Relaxed surfaces of PbI2 (P-3m1)

Miller indices refer to the conventional cell with roughly a = 4.5 Å, c = 6.8 Å. A slab's termination, or an adsorbate's site, needn't be the most stable one. Unless it was free, the lattice is the bulk crystal's, which may come from another functional.

A (01-13) slab (16 I and 8 Pb atoms), relaxed in r2SCAN+rVV10:
24
Lattice="4.5151 0 0 -2.2576 13.5727 0 0 0 30.1068" pbc="T T F"
I 2.258 2.264 6.927
Pb 0 0.043 7.998
I 0 11.641 8.818
I 0 5.668 8.956
Pb 2.258 3.554 9.804
I 0 1.371 10.761
I 2.258 8.918 11.049
Pb 0 6.823 12.001
I 2.258 4.683 12.875
I 0 12.277 13.089
Pb 2.258 10.171 14.024
I 0 8.062 14.979
I 0 2.022 15.128
Pb 0 13.485 16.083
I 2.258 11.379 17.018
I 2.258 5.401 17.232
Pb 0 3.261 18.106
I 2.258 1.166 19.058
I 0 8.713 19.345
Pb 2.258 6.53 20.303
I 0 4.417 21.15
I 2.258 12.016 21.289
Pb 0 10.041 22.109
I 2.258 7.82 23.18

A (10-13) slab (16 I and 8 Pb atoms), relaxed in r2SCAN+rVV10:
24
Lattice="4.5151 0 0 2.2576 13.5727 0 0 0 32.7293" pbc="T T F"
I 4.515 0.229 7.058
I 4.515 10.552 8.97
Pb 2.258 0.039 9.173
I 2.258 6.983 10.925
Pb 2.258 10.265 11.327
I 2.258 13.358 11.64
I 4.515 3.604 12.957
Pb 4.515 6.811 13.226
I 4.515 10.023 13.603
I 2.258 0.232 15.151
Pb 2.258 3.458 15.286
I 2.258 6.669 15.548
I 2.258 10.501 17.181
Pb 4.515 0.14 17.443
I 4.515 3.366 17.578
I 4.515 7.147 19.127
Pb 4.515 10.359 19.503
I 4.515 13.566 19.772
I 2.258 3.812 21.089
Pb 2.258 6.906 21.402
I 2.258 10.187 21.804
Pb 4.515 3.558 23.556
I 4.515 6.618 23.76
I 2.258 3.368 25.672

A (01-12) slab (12 I and 6 Pb atoms), relaxed in r2SCAN+rVV10:
18
Lattice="4.5151 0 0 0 10.3812 0 0 0 28.3787" pbc="T T F"
I 2.258 2.513 7
Pb 0 0.124 7.582
I 2.258 8.399 7.965
I 0 5.366 9.664
Pb 2.258 3.146 10.084
I 0 0.811 10.567
I 2.258 8.186 12.356
Pb 0 5.929 12.867
I 2.258 3.676 13.325
I 0 0.671 15.054
Pb 2.258 8.799 15.512
I 0 6.543 16.022
I 2.258 3.536 17.811
Pb 0 1.201 18.294
I 2.258 9.363 18.715
I 0 6.33 20.414
Pb 2.258 4.224 20.797
I 0 1.834 21.379

A (0001) slab (6 I and 3 Pb atoms), relaxed in r2SCAN+rVV10 with the first 3 atoms held:
9
Lattice="4.5151 0 0 -2.2576 3.9102 0 0 0 31.8115" pbc="T T F"
I 2.258 1.303 14.037
Pb 0 0 15.906
I 0 2.607 17.774
I 2.258 1.303 6.912
Pb 0 0 8.819
I 0 2.607 10.727
I 2.258 1.303 21.084
Pb 0 0 22.992
I 0 2.607 24.899
